Relaxed structures from a DFT study of an O vacancy near the interface of amorphous HfO2 on amorphous SiO2

They can include metastable forms and reference structures, such as a clean host or a free molecule. Learned potentials proposed many of the starting structures, and made any amorphous part.

A periodic cell (Hf40O149Si35, charge -2), relaxed in r2SCAN:
224
Lattice="11 0 0 0 11 0 0 0 24.3671" pbc="T T T"
O 7.023 3.703 0.091
Hf 8.013 7.4 0.121
Si 7.976 2.383 0.192
Hf 3.353 10.782 0.225
O 1.162 3.291 0.583
O 0.867 8.734 0.657
O 6.997 1.274 0.92
Hf 4.325 7.582 0.901
O 9.288 2.81 1.086
Hf 10.542 4.641 1.138
O 6.224 8.088 1.161
O 1.643 0.284 1.271
O 9.021 8.737 1.371
Hf 10.821 10.445 1.421
O 8.682 5.88 1.504
Hf 7.249 10.125 1.453
O 3.56 9.337 1.822
O 3.985 0.919 1.879
O 8.979 0.161 1.97
Hf 2.218 2.115 2.077
O 0.628 5.862 2.262
O 4.118 3.398 2.536
O 3.411 6.736 2.478
Hf 5.625 1.98 2.728
O 0.112 1.333 2.895
O 5.839 10.825 2.927
O 7.351 3.028 2.988
O 0.146 9.155 3.021
Hf 9.206 1.887 3.13
O 9.781 4.133 3.215
Hf 1.567 7.627 3.204
Hf 7.866 4.996 3.251
O 7.497 9.123 3.261
O 1.451 3.429 3.416
Hf 9.287 8.281 3.393
Hf 3.719 10.47 3.498
O 5.944 5.516 3.633
Hf 3.977 5.11 3.699
O 2.506 1.003 3.917
Hf 0.353 4.969 4.332
O 8.153 0.583 4.366
O 8.326 6.676 4.353
O 10.879 7.096 4.375
O 2.729 8.778 4.395
O 5.301 1.71 4.64
O 2.148 5.98 4.573
Hf 6.661 10.063 4.851
Hf 1.087 1.943 5.023
O 9.974 2.317 5.159
O 4.671 10.175 5.21
O 3.839 3.88 5.318
O 9.205 9.095 5.29
O 6.108 8.147 5.437
O 7.621 4.438 5.453
O 4.436 6.28 5.583
O 0.247 0.145 5.758
O 1.238 3.865 5.817
Hf 6.498 6.206 5.786
O 10.146 5.296 6.014
Hf 9.16 0.319 6.106
Hf 4.061 8.375 6.132
Hf 9.781 7.296 6.201
Hf 4.411 2.2 6.374
O 2.383 1.638 6.627
Hf 9.068 3.599 6.608
Hf 2.705 5.137 6.601
O 7.247 10.632 6.697
O 8.325 1.822 7.146
O 8.027 6.834 7.086
O 0.397 8.024 7.123
O 2.722 9.735 7.323
Hf 0.762 10.061 7.34
O 3.034 7.032 7.385
O 4.843 0.551 7.543
O 5.886 2.877 7.596
O 9.713 10.303 7.806
O 3.395 3.67 7.927
O 5.033 8.72 7.87
O 10.94 3.048 7.973
O 1.216 5.461 8.044
O 5.836 5.778 8.013
Hf 6.717 0.943 8.271
Hf 1.772 2.222 8.527
O 8.761 4.282 8.47
O 0.786 0.486 8.753
Hf 1.601 7.381 8.803
Hf 7.766 6.083 8.991
Hf 4.005 10.315 8.981
Hf 5.081 3.992 9.245
Hf 10.756 4.61 9.247
O 9.771 6.498 9.265
Hf 4.876 7.354 9.335
O 3.275 1.243 9.497
O 8.399 1.158 9.644
O 3.121 8.451 9.607
O 0.372 8.931 9.558
O 6.024 10.443 9.639
O 6.904 7.626 9.838
Hf 9.957 10.796 9.806
O 3.785 5.742 9.877
O 5.929 2.196 10.045
O 6.83 4.641 10.185
O 1.322 3.473 10.258
O 1.03 6.244 10.503
Hf 7.891 2.908 10.643
O 8.984 9.241 10.72
O 9.793 3.654 10.884
Hf 10.358 7.687 10.937
O 3.944 3.578 10.968
O 10.769 0.841 11.226
O 5.01 8.244 11.214
O 3.806 10.527 11.248
Hf 6.942 9.342 11.27
Hf 4.157 1.607 11.418
Hf 2.524 4.994 11.409
Hf 0.219 2.582 11.919
O 9.023 6.548 11.93
O 7.46 0.04 12.084
Si 4.176 9.248 12.198
O 2.354 1.878 12.39
O 7.748 2.553 12.51
O 0.345 7.963 12.591
O 5.412 1.505 12.892
O 0.998 4.326 12.904
O 3.321 5.726 13.005
O 7.345 8.17 12.99
Si 7.008 1.201 13.131
O 2.938 8.716 13.07
O 5.432 9.68 13.137
Si 8.411 7 13.353
O 0.324 2.027 13.844
Si 1.808 1.419 13.892
O 5.251 7.187 13.878
O 1.727 10.835 13.91
Si 0.108 7.575 14.139
O 7.697 5.803 14.175
O 9.704 4.181 14.28
Si 4.307 5.971 14.26
Si 0.306 4.548 14.412
O 9.515 7.605 14.372
Si 6.136 8.575 14.361
Si 2.248 9.406 14.377
O 7.44 0.954 14.643
O 5.046 4.541 14.565
O 0.593 6.119 14.598
O 2.816 1.998 14.992
O 1.013 8.593 15.002
Si 8.447 4.75 15.153
Si 8.324 10.652 15.388
O 3.383 9.592 15.491
O 3.582 6.358 15.691
O 7.269 3.806 15.758
O 0.795 3.942 15.838
Si 5.655 3.899 15.927
O 9.7 0.488 16.005
O 5.033 2.441 16.27
O 9.189 5.431 16.423
Si 3.483 2.035 16.47
Si 3.593 10.067 17.013
O 7.621 10.73 16.971
O 0.655 1.605 17.148
O 3.236 0.625 17.198
Si 1.084 3.158 17.221
O 5.148 4.855 17.162
Si 4.237 6.204 17.164
O 5.133 9.973 17.31
Si 10.228 0.87 17.441
O 2.704 3.158 17.362
O 5.267 7.375 17.601
Si 8.99 5.799 17.969
O 2.693 9.116 17.961
Si 6.522 10.304 17.998
O 7.635 6.591 18.154
O 9.372 1.98 18.309
O 3.063 6.431 18.277
O 10.241 6.689 18.461
O 10.468 10.665 18.539
O 0.323 3.735 18.558
Si 6.438 7.46 18.709
O 8.837 4.481 18.882
O 6.915 8.98 18.878
Si 2.724 7.871 18.988
O 6.266 0.44 19.138
Si 9.858 3.27 19.143
O 1.302 7.716 19.689
Si 10.76 7.327 19.841
Si 10.003 10.292 20.039
O 5.957 6.885 20.162
O 3.777 8.294 20.161
O 9.962 8.685 20.209
O 8.555 10.878 20.401
Si 7.102 0.555 20.492
O 7.248 2.129 20.799
O 9.752 2.974 20.759
O 10.553 6.245 21.049
Si 4.78 7.462 21.117
O 0.011 10.928 21.156
Si 8.389 2.886 21.642
O 6.322 10.853 21.725
O 3.897 6.261 21.75
O 7.811 4.346 22.034
O 5.445 8.428 22.256
Si 0.446 0.324 22.649
O 0.985 1.87 22.635
Si 10.64 6.612 22.63
O 5.191 4.209 22.677
O 0.994 7.56 22.669
O 2.564 4.114 22.786
Si 3.861 5.117 22.903
Si 6.152 9.76 22.876
O 1.757 10.291 23.002
O 8.543 2.066 23.057
O 9.363 7.452 23.085
Si 6.675 4.634 23.161
Si 1.945 2.819 23.545
O 6.736 6.163 23.593
Si 1.605 8.692 23.608
O 10.732 5.363 23.677
O 7.49 9.405 23.737
O 3.207 8.588 23.851
O 10.455 10.99 23.854
O 5.251 10.415 24.071
O 3.091 1.847 24.151
O 3.918 5.87 24.323

A periodic cell (Hf40O149Si35, charge -1, net moment 1 μB), relaxed in r2SCAN:
224
Lattice="11 0 0 0 11 0 0 0 24.3671" pbc="T T T"
O 7.042 3.71 0.081
Hf 8.036 7.385 0.149
Si 7.993 2.389 0.199
Hf 3.352 10.776 0.23
O 1.204 3.291 0.577
O 0.862 8.74 0.642
O 7.012 1.28 0.924
Hf 4.338 7.59 0.904
O 9.304 2.814 1.097
Hf 10.582 4.624 1.16
O 6.242 8.057 1.19
O 1.658 0.288 1.277
O 9.039 8.742 1.388
Hf 10.832 10.443 1.423
O 8.707 5.87 1.519
Hf 7.258 10.115 1.461
O 3.527 9.32 1.847
O 3.999 0.914 1.879
O 8.992 0.164 1.975
Hf 2.243 2.12 2.076
O 0.649 5.868 2.28
O 4.141 3.396 2.531
O 3.43 6.722 2.474
Hf 5.646 1.975 2.717
O 0.133 1.35 2.906
O 5.847 10.816 2.93
O 7.367 3.03 2.988
O 0.173 9.153 3.025
Hf 9.221 1.889 3.127
O 9.803 4.132 3.233
Hf 7.891 4.992 3.249
Hf 1.597 7.634 3.209
O 7.516 9.124 3.273
O 1.476 3.443 3.412
Hf 9.31 8.281 3.398
Hf 3.732 10.47 3.502
O 5.967 5.512 3.646
Hf 3.997 5.106 3.693
O 2.53 1.011 3.92
Hf 0.374 4.981 4.34
O 8.163 0.588 4.365
O 8.346 6.676 4.357
O 10.903 7.102 4.389
O 2.748 8.772 4.424
O 5.324 1.705 4.634
O 2.173 5.983 4.582
Hf 6.675 10.07 4.85
Hf 1.104 1.954 5.008
O 9.988 2.317 5.169
O 4.686 10.177 5.218
O 3.858 3.883 5.319
O 9.232 9.101 5.294
O 6.13 8.152 5.446
O 7.645 4.434 5.461
O 4.455 6.284 5.581
O 0.268 0.147 5.724
O 1.258 3.869 5.822
Hf 6.518 6.207 5.764
O 10.169 5.302 6.034
Hf 9.181 0.324 6.091
Hf 4.093 8.371 6.131
Hf 9.806 7.306 6.203
Hf 4.427 2.199 6.356
O 2.4 1.635 6.621
Hf 9.09 3.603 6.604
Hf 2.729 5.148 6.595
O 7.274 10.633 6.698
O 8.344 1.826 7.141
O 8.048 6.824 7.079
O 0.427 8.03 7.129
O 2.749 9.726 7.341
Hf 0.794 10.069 7.295
O 3.081 7.034 7.406
O 4.865 0.552 7.539
O 5.9 2.884 7.579
O 9.753 10.299 7.782
O 3.406 3.676 7.928
O 5.059 8.726 7.885
O 10.964 3.054 7.984
O 1.241 5.484 8.048
O 5.84 5.783 8.015
Hf 6.741 0.955 8.246
Hf 1.795 2.234 8.512
O 8.768 4.249 8.5
O 0.822 0.482 8.724
Hf 1.639 7.398 8.803
Hf 7.779 6.071 8.965
Hf 4.019 10.32 8.966
Hf 5.095 4 9.227
Hf 10.794 4.622 9.248
O 9.774 6.486 9.29
Hf 4.897 7.362 9.346
O 3.298 1.25 9.489
O 8.424 1.152 9.625
O 3.16 8.461 9.641
O 0.398 8.935 9.571
O 6.063 10.439 9.627
O 6.93 7.618 9.828
Hf 10.009 10.8 9.767
O 3.793 5.759 9.882
O 5.955 2.206 10.023
O 6.834 4.659 10.178
O 1.357 3.496 10.259
Hf 7.951 2.946 10.55
O 1.054 6.262 10.514
O 9.013 9.247 10.679
O 9.834 3.691 10.892
Hf 10.39 7.688 10.93
O 3.968 3.6 10.972
O 10.79 0.865 11.186
Hf 7.001 9.347 11.153
O 3.85 10.542 11.247
O 5.078 8.273 11.261
Hf 4.179 1.63 11.384
Hf 2.563 5.024 11.417
Hf 0.248 2.587 11.909
O 9.016 6.642 11.985
O 7.454 0.003 12.079
Si 4.199 9.275 12.21
O 2.362 1.866 12.344
O 7.806 2.55 12.419
O 0.356 8.01 12.59
O 5.441 1.55 12.863
O 1.027 4.328 12.939
Si 7.03 1.24 13.025
O 3.41 5.822 12.973
O 7.319 8.265 13.04
O 2.962 8.696 13.065
O 5.347 9.754 13.26
Si 8.416 7.107 13.399
O 0.33 1.927 13.804
Si 1.855 1.433 13.861
O 1.966 10.861 14.031
O 5.299 7.288 14.114
Si 0.099 7.653 14.137
O 7.739 5.907 14.242
O 9.679 4.181 14.259
Si 4.326 6.031 14.288
Si 6.17 8.719 14.334
Si 0.275 4.587 14.402
O 9.506 7.812 14.384
Si 2.349 9.366 14.417
O 7.5 1.004 14.54
O 5.076 4.601 14.559
O 0.491 6.167 14.588
O 2.82 2.171 14.905
O 1.037 8.641 14.996
Si 8.445 4.771 15.159
Si 7.898 10.729 15.51
O 3.465 9.376 15.583
O 7.252 3.829 15.747
O 3.506 6.321 15.687
O 0.76 3.947 15.809
Si 5.633 3.926 15.928
O 9.39 0.094 16.19
O 4.997 2.465 16.259
Si 3.443 2.041 16.391
O 9.213 5.402 16.437
O 6.964 0.028 16.835
O 0.439 1.533 16.925
O 3.143 0.57 16.963
Si 0.979 3.058 17.137
Si 4.218 6.228 17.142
Si 3.425 9.996 17.075
O 5.094 4.853 17.169
O 2.588 3.03 17.36
O 5.314 7.384 17.441
Si 10.111 0.748 17.454
O 4.809 9.88 17.818
Si 8.964 5.737 17.986
O 2.402 9.12 17.976
O 7.606 6.525 18.145
Si 6.296 10.349 18.091
O 9.254 1.879 18.283
O 3.096 6.499 18.286
O 0.238 3.589 18.495
O 10.196 6.623 18.519
Si 6.45 7.505 18.586
O 7.051 9.005 18.613
O 10.463 10.636 18.601
O 8.776 4.394 18.856
Si 2.632 7.891 19.014
Si 9.781 3.171 19.11
O 6.209 0.406 19.297
O 1.262 7.598 19.758
Si 10.711 7.265 19.897
O 5.92 7.058 20.059
Si 9.986 10.252 20.1
O 3.687 8.364 20.168
O 9.941 8.645 20.248
O 8.529 10.83 20.451
Si 7.105 0.554 20.603
O 9.751 2.91 20.729
O 7.26 2.135 20.829
O 10.502 6.196 21.107
Si 4.747 7.535 21.072
O 0.001 10.909 21.186
Si 8.415 2.886 21.658
O 3.937 6.278 21.697
O 6.336 10.916 21.867
O 7.858 4.355 22.034
O 5.428 8.473 22.228
O 1.008 1.878 22.628
O 5.226 4.232 22.648
Si 0.46 0.336 22.665
Si 10.658 6.599 22.672
O 1.021 7.535 22.672
O 2.604 4.121 22.774
Si 3.894 5.142 22.865
Si 6.155 9.746 22.936
O 1.764 10.293 23.002
O 8.576 2.069 23.07
Si 6.707 4.646 23.15
O 9.408 7.467 23.141
Si 1.983 2.823 23.531
O 6.772 6.177 23.573
Si 1.612 8.689 23.601
O 10.756 5.348 23.708
O 7.508 9.372 23.755
O 10.468 0.018 23.871
O 3.214 8.602 23.855
O 3.119 1.833 24.131
O 5.281 10.347 24.182
O 3.947 5.904 24.282

A periodic cell (Hf40O149Si35), relaxed in r2SCAN:
224
Lattice="11 0 0 0 11 0 0 0 24.3671" pbc="T T T"
O 3.858 5.83 0.041
Hf 7.941 7.473 0.003
Si 8.01 2.401 0.207
O 7.037 3.708 0.19
Hf 3.324 10.824 0.228
O 1.095 3.355 0.544
O 0.938 8.636 0.534
Hf 4.328 7.576 0.897
O 7.075 1.262 0.964
O 9.334 2.855 1.063
Hf 10.552 4.736 1.063
O 6.21 8.203 1.109
Hf 10.837 10.275 1.139
O 1.519 0.341 1.306
O 9.037 8.777 1.257
O 8.652 5.981 1.442
Hf 7.354 10.173 1.432
O 3.51 9.359 1.795
O 9.206 0.224 1.928
O 3.993 0.929 1.862
Hf 2.283 2.255 2.051
O 0.581 6.006 2.206
O 4.306 3.372 2.454
O 3.419 6.785 2.522
Hf 5.72 1.967 2.709
O 0.154 9.148 2.9
O 5.852 10.797 2.877
O 7.447 3.02 2.994
O 0.33 1.917 3.053
Hf 9.301 1.959 3.076
Hf 7.843 5.032 3.128
O 1.965 3.947 3.192
O 9.81 4.224 3.163
Hf 1.593 7.689 3.174
O 7.577 9.15 3.203
Hf 9.329 8.251 3.297
Hf 3.714 10.53 3.457
Hf 3.833 5.018 3.614
O 5.926 5.47 3.599
O 2.588 1.14 3.923
Hf 0.394 5.047 4.226
O 8.184 0.592 4.272
O 8.313 6.665 4.288
O 10.889 7.14 4.352
O 2.664 8.891 4.414
O 5.362 1.684 4.631
O 2.125 6.101 4.663
Hf 6.676 10.063 4.774
Hf 1.078 1.919 5.026
O 9.945 2.293 5.177
O 9.234 9.077 5.219
O 4.68 10.174 5.159
O 3.862 3.903 5.347
O 6.111 8.149 5.325
O 7.601 4.429 5.424
O 4.414 6.314 5.544
O 0.253 0.128 5.602
Hf 6.469 6.187 5.631
O 1.23 3.847 5.684
O 10.162 5.303 5.928
Hf 9.146 0.366 6.024
Hf 4.06 8.368 6.017
Hf 9.763 7.301 6.139
Hf 4.403 2.172 6.312
Hf 9.057 3.644 6.512
O 2.398 1.596 6.639
Hf 2.675 5.146 6.568
O 7.267 10.65 6.625
O 8.327 1.846 7.133
O 8.021 6.801 7.064
O 0.358 8.01 7.178
Hf 0.784 10.036 7.153
O 2.715 9.621 7.38
O 4.849 0.517 7.515
O 3.139 6.979 7.483
O 5.852 2.825 7.587
O 5.056 8.729 7.735
O 9.788 10.317 7.692
O 3.335 3.661 7.94
O 5.784 5.644 7.922
O 0.014 3.03 8.026
O 1.141 5.54 8.02
Hf 6.736 0.942 8.192
O 8.832 4.331 8.386
Hf 1.808 2.197 8.54
O 0.876 0.393 8.632
Hf 7.703 5.98 8.924
Hf 1.629 7.408 8.87
Hf 4.039 10.279 8.925
Hf 4.781 7.189 8.988
Hf 5.05 3.909 9.237
Hf 10.774 4.6 9.286
O 3.296 1.194 9.523
O 6.099 10.321 9.525
O 8.398 1.11 9.622
O 9.566 6.394 9.649
O 3.303 8.404 9.726
O 0.396 8.873 9.696
Hf 10.079 10.866 9.658
O 6.623 7.47 9.811
O 3.761 5.704 9.898
O 5.91 2.116 10.046
O 6.836 4.533 10.128
O 1.317 3.488 10.317
O 8.997 9.344 10.415
O 1.022 6.241 10.492
Hf 7.886 2.789 10.665
O 9.748 3.623 10.908
Hf 7.075 9.233 10.936
O 3.94 3.578 11.004
Hf 10.244 7.754 10.991
O 10.862 0.87 11.12
O 3.96 10.513 11.233
Hf 4.141 1.629 11.434
Hf 2.502 4.998 11.437
Hf 0.197 2.57 11.973
O 8.421 7.57 12.116
O 5.332 8.347 12.077
O 7.101 10.666 12.211
O 2.341 1.808 12.411
Si 4.074 9.453 12.405
O 7.821 2.175 12.464
O 0.188 7.641 12.665
O 5.377 1.496 12.917
O 1.012 4.295 12.971
O 2.741 8.787 13.017
O 3.286 5.751 13.061
Si 6.907 0.982 13.177
Si 8.251 7.348 13.729
Si 5.658 8.444 13.803
O 4.886 9.876 13.795
O 0.321 1.962 13.87
Si 1.843 1.452 13.959
O 7.726 5.858 14.115
O 9.698 4.173 14.247
O 7.181 8.481 14.164
O 1.897 10.889 14.194
Si 0.069 7.476 14.261
Si 4.099 5.819 14.442
O 5.044 7.129 14.396
Si 0.301 4.495 14.49
Si 2.216 9.364 14.486
O 4.968 4.465 14.612
O 9.524 7.604 14.646
O 7.303 0.732 14.687
O 0.602 6.055 14.749
O 2.836 2.187 14.976
O 0.914 8.609 14.992
Si 8.433 4.762 15.106
Si 8.625 10.76 15.291
O 7.251 3.797 15.658
O 3.291 9.212 15.655
O 0.75 3.857 15.908
O 3.351 6.076 15.871
Si 5.659 3.855 15.962
O 9.4 0.95 16.221
O 5.067 2.392 16.312
O 9.157 5.394 16.401
Si 3.501 2.017 16.453
O 7.816 10.087 16.676
O 3.223 0.537 16.998
Si 3.686 9.994 17.009
O 5.266 10.055 17.106
O 5.19 4.814 17.21
O 0.667 1.587 17.259
Si 1.117 3.136 17.312
Si 4.204 6.117 17.263
O 2.739 3.097 17.416
O 5.248 7.346 17.511
Si 10.2 0.968 17.574
Si 6.709 10.182 17.794
Si 8.987 5.8 17.943
O 7.61 6.56 18.116
O 2.905 9.172 18.151
O 10.236 6.722 18.375
O 10.391 10.598 18.449
O 3.14 6.417 18.456
O 9.483 1.986 18.627
O 0.407 3.769 18.654
Si 6.399 7.417 18.664
O 6.711 0.452 18.827
O 8.902 4.515 18.907
O 6.84 8.942 18.858
Si 2.778 7.885 19.107
Si 9.949 3.364 19.298
O 1.285 7.755 19.63
Si 10.757 7.329 19.767
Si 10.073 10.263 19.996
O 5.899 6.839 20.104
O 9.956 8.668 20.182
Si 7.245 0.54 20.341
O 3.732 8.28 20.361
O 8.701 10.893 20.525
O 7.32 2.111 20.73
O 9.787 3.143 20.918
O 10.532 6.238 20.968
O 0.22 10.89 20.985
Si 4.827 7.425 21.172
O 6.317 10.788 21.449
Si 8.362 2.904 21.662
O 3.991 6.214 21.839
O 7.706 4.325 22.082
O 5.581 8.386 22.257
Si 0.53 0.284 22.506
Si 10.613 6.662 22.532
O 0.981 7.6 22.526
O 1.014 1.842 22.598
Si 6.122 9.853 22.736
O 2.519 4.128 22.776
O 5.136 4.113 22.834
Si 3.839 5.081 22.98
O 9.313 7.485 22.989
O 1.836 10.281 22.968
O 8.496 2.059 23.069
Si 6.617 4.596 23.248
Si 1.888 2.844 23.534
Si 1.694 8.647 23.485
O 10.72 5.445 23.615
O 10.457 10.873 23.617
O 6.66 6.137 23.663
O 7.42 9.569 23.717
O 3.272 8.521 23.795
O 5.084 10.585 23.757
O 3.019 1.92 24.244

A periodic cell (Hf40O149Si35, charge +1, net moment 1 μB), relaxed in r2SCAN:
224
Lattice="11 0 0 0 11 0 0 0 24.3671" pbc="T T T"
O 3.886 5.825 0.041
O 7.027 3.665 0.117
Hf 7.953 7.428 0.054
Si 8.023 2.376 0.178
Hf 3.28 10.795 0.25
O 0.873 8.619 0.524
O 1.084 3.329 0.559
O 7.093 1.233 0.944
Hf 4.311 7.578 0.906
O 9.329 2.835 1.062
Hf 10.549 4.726 1.076
O 6.206 8.15 1.161
Hf 10.818 10.248 1.182
O 1.496 0.319 1.337
O 9.027 8.738 1.337
O 8.653 5.894 1.411
Hf 7.351 10.14 1.474
O 3.471 9.337 1.825
O 3.968 0.908 1.876
O 9.196 0.199 1.989
Hf 2.269 2.238 2.066
O 0.566 5.999 2.238
O 4.318 3.352 2.43
O 3.407 6.766 2.516
Hf 5.721 1.944 2.684
O 5.84 10.789 2.881
O 7.444 3 2.978
O 0.18 9.137 2.951
O 0.335 1.913 3.099
Hf 9.303 1.951 3.1
Hf 7.846 5.004 3.11
O 1.984 3.957 3.167
O 9.814 4.203 3.188
Hf 1.605 7.668 3.223
O 7.589 9.187 3.283
Hf 9.344 8.284 3.4
Hf 3.697 10.517 3.481
Hf 3.852 4.998 3.568
O 5.936 5.483 3.551
O 2.583 1.131 3.946
Hf 0.406 5.021 4.246
O 8.203 0.605 4.337
O 8.304 6.662 4.274
O 10.887 7.109 4.413
O 2.714 8.853 4.444
O 5.419 1.677 4.632
O 2.149 6.085 4.672
Hf 6.657 10.145 4.807
Hf 1.082 1.899 5.072
O 9.948 2.297 5.213
O 4.662 10.222 5.201
O 3.93 3.909 5.32
O 9.278 9.062 5.324
O 7.58 4.425 5.401
O 6.121 8.209 5.353
O 4.464 6.33 5.545
Hf 6.511 6.236 5.569
O 0.27 0.134 5.743
O 1.297 3.831 5.669
O 10.176 5.266 5.986
Hf 9.169 0.351 6.09
Hf 4.112 8.391 6.054
Hf 9.807 7.268 6.231
Hf 4.471 2.201 6.313
Hf 9.009 3.643 6.511
Hf 2.772 5.166 6.53
O 2.465 1.608 6.65
O 7.271 10.674 6.671
O 7.992 6.78 7.047
O 0.457 8.021 7.127
O 8.377 1.839 7.203
Hf 0.768 10.05 7.321
O 2.723 9.663 7.413
O 3.25 6.988 7.496
O 4.879 0.568 7.552
O 5.918 2.867 7.613
O 5.09 8.768 7.805
O 9.761 10.34 7.822
O 3.423 3.685 7.935
O 0.064 3.046 7.975
O 1.259 5.525 7.962
O 5.828 5.704 8.07
Hf 6.77 0.982 8.226
O 8.819 4.308 8.42
Hf 1.876 2.244 8.502
O 0.864 0.49 8.761
Hf 1.705 7.421 8.755
Hf 4.045 10.318 8.931
Hf 7.787 6.035 8.964
Hf 4.855 7.271 9.124
Hf 10.816 4.631 9.153
O 9.791 6.541 9.162
Hf 5.102 3.977 9.26
O 6.137 10.385 9.542
O 3.311 1.237 9.567
O 0.471 8.958 9.568
O 8.42 1.098 9.713
O 3.277 8.456 9.701
Hf 10.121 10.882 9.788
O 3.809 5.74 9.919
O 6.751 7.559 9.89
O 5.945 2.167 10.099
O 6.895 4.582 10.186
O 1.381 3.518 10.268
O 1.068 6.274 10.413
O 9.097 9.289 10.63
Hf 7.926 2.85 10.682
O 9.819 3.66 10.848
Hf 10.449 7.653 10.847
Hf 7.146 9.365 10.907
O 3.957 3.615 11.057
O 4.054 10.551 11.24
O 10.772 0.894 11.336
Hf 2.546 5.066 11.437
Hf 4.16 1.665 11.459
O 8.931 6.597 11.718
O 4.86 8.092 11.811
Hf 0.289 2.684 11.86
O 7.19 10.76 12.241
Si 3.978 9.43 12.365
O 2.357 1.767 12.496
O 7.791 2.298 12.515
O 0.345 7.748 12.556
O 1.012 4.439 12.818
O 7.2 8.059 12.849
O 5.362 1.478 12.998
O 2.552 9.15 13.011
O 3.338 5.779 13.096
Si 6.916 1.067 13.162
Si 8.36 6.899 13.186
Si 5.65 8.075 13.308
O 5.053 9.544 13.643
O 7.691 5.649 13.939
Si 1.786 1.522 14.037
O 0.454 2.459 13.97
Si 0.006 7.432 14.102
O 1.252 0.027 14.227
O 9.384 7.626 14.19
O 5.345 6.9 14.296
O 9.661 4.061 14.36
Si 0.299 4.338 14.424
Si 4.189 5.749 14.45
Si 1.898 9.577 14.456
O 0.399 5.986 14.61
O 7.373 0.788 14.688
O 4.893 4.31 14.671
O 0.772 8.56 14.964
O 2.899 1.921 15.103
Si 8.384 4.721 15.098
O 3.078 9.658 15.523
Si 8.307 10.756 15.543
O 7.233 3.735 15.69
O 0.853 4.016 15.943
O 3.493 6.179 15.856
O 9.682 0.481 16.017
Si 5.644 3.757 16.016
O 8.937 5.611 16.325
O 5.091 2.291 16.42
Si 3.519 1.944 16.613
Si 3.549 10.005 17.017
O 7.651 10.357 16.97
O 0.689 1.617 17.057
O 5.145 9.912 17.051
O 5.193 4.739 17.24
Si 1.137 3.168 17.277
Si 4.262 6.076 17.294
O 3.245 0.551 17.364
Si 10.315 0.867 17.448
O 2.753 3.11 17.452
O 5.345 7.245 17.588
Si 8.98 5.819 17.918
O 2.797 8.987 17.997
Si 6.415 10.197 17.975
O 9.413 1.931 18.288
O 10.326 6.594 18.355
O 7.756 6.705 18.388
O 10.551 10.612 18.448
O 3.157 6.33 18.454
O 0.359 3.663 18.624
O 8.838 4.418 18.695
Si 6.404 7.392 18.81
O 6.287 0.455 18.982
O 6.668 8.965 18.989
Si 9.853 3.253 19.122
Si 2.757 7.795 19.082
O 1.292 7.67 19.675
Si 10.749 7.274 19.756
Si 10.027 10.245 19.944
O 9.935 8.642 20.065
O 5.883 6.782 20.219
O 8.577 10.866 20.228
O 3.756 8.275 20.271
Si 7.112 0.516 20.375
O 7.236 2.078 20.741
O 9.691 3.002 20.728
O 10.466 6.232 20.981
O 0.047 10.884 21.044
Si 4.762 7.421 21.208
Si 8.333 2.865 21.615
O 6.349 10.758 21.574
O 3.865 6.246 21.851
O 7.723 4.306 22.023
O 5.492 8.382 22.305
Si 0.452 0.284 22.546
Si 10.592 6.651 22.548
O 0.962 7.582 22.515
O 0.963 1.837 22.605
O 2.514 4.104 22.801
O 5.137 4.158 22.756
Si 6.101 9.803 22.831
O 8.529 2.049 23.029
Si 3.818 5.081 22.977
O 9.317 7.496 23.027
O 1.766 10.274 22.963
Si 6.629 4.59 23.191
Si 1.866 2.818 23.543
Si 1.642 8.641 23.486
O 10.716 5.427 23.619
O 6.698 6.126 23.619
O 10.403 10.893 23.684
O 3.22 8.537 23.817
O 7.417 9.499 23.769
O 5.088 10.535 23.868
O 2.991 1.876 24.238
